K3RbCdP2 (R3m)

K3RbCdP2 was derived from Rb4CdP2 (R-3m; itself a constructed crystal) by replacing 75% of the Rb by K in an ordered pattern.

How was it computed?
Structure relaxed by r2SCAN in the program VASP. Also run on that structure: the hybrid HSE06 (Quantum ESPRESSO). Relaxed separately: PBEsol (VASP).

Computing times, on virtual CPUs of a shared Intel Xeon server
Method | k-points | One run
r2SCAN (VASP) | 5×5×5 | not given
PBEsol (VASP) | 5×5×5 | not given
SCAN+rVV10 (VASP) | 5×5×5 | not given
r2SCAN+D3(BJ) (VASP) | 5×5×5 | not given
HSE06 (Quantum ESPRESSO) | 3×3×3 | 16 min on 16 CPUs
One run is the wall time to compute the 7-atom cell from scratch, at fixed geometry with those k-points, plus any analysis of its bands, orbitals and charges, which differs between methods.

The formation energy's elemental references include orthorhombic P.

Where are the atoms?
The crystal is trigonal (R3m). Its primitive cell in JSON:
{"lattice_angstrom": [[-5.7272, 0.0, 0.0], [2.8636, -4.9599, 0.0], [2.8636, 1.6533, 9.1973]], "species": ["P", "P", "K", "K", "K", "Rb", "Cd"], "fractional": [[0.174, 0.087, 0.261], [0.8265, 0.9132, 0.7397], [0.4155, 0.2078, 0.6233], [0.7816, 0.3908, 0.1724], [0.2172, 0.6086, 0.8258], [0.5848, 0.7924, 0.3771], [0.0004, 0.0002, 0.0007]]}

What does the calculation predict?
Property | r2SCAN | HSE06 | PBEsol
Band gap (eV) | 1.10 | 1.39 | 0.80
Formation energy (eV/atom) | −0.457 | n/a | −0.324
Volume per atom (Å³) | 37.32 | n/a | 36.22
Bulk modulus (GPa) | 17 | n/a | 17
Harmonic-mean electron mass (m_e) | 0.290 | n/a | 0.266
Harmonic-mean hole mass (m_e) | 2.38 | n/a | 2.11

In r2SCAN the gap is indirect; the valence edge is mainly P p.

What is known of its stability?
At 0 K, PBEsol finds no imaginary vibration at the zone centre. Its r2SCAN energy of mixing from Rb4CdP2 and K4CdP2 in the R-3m structure is +3 meV/atom.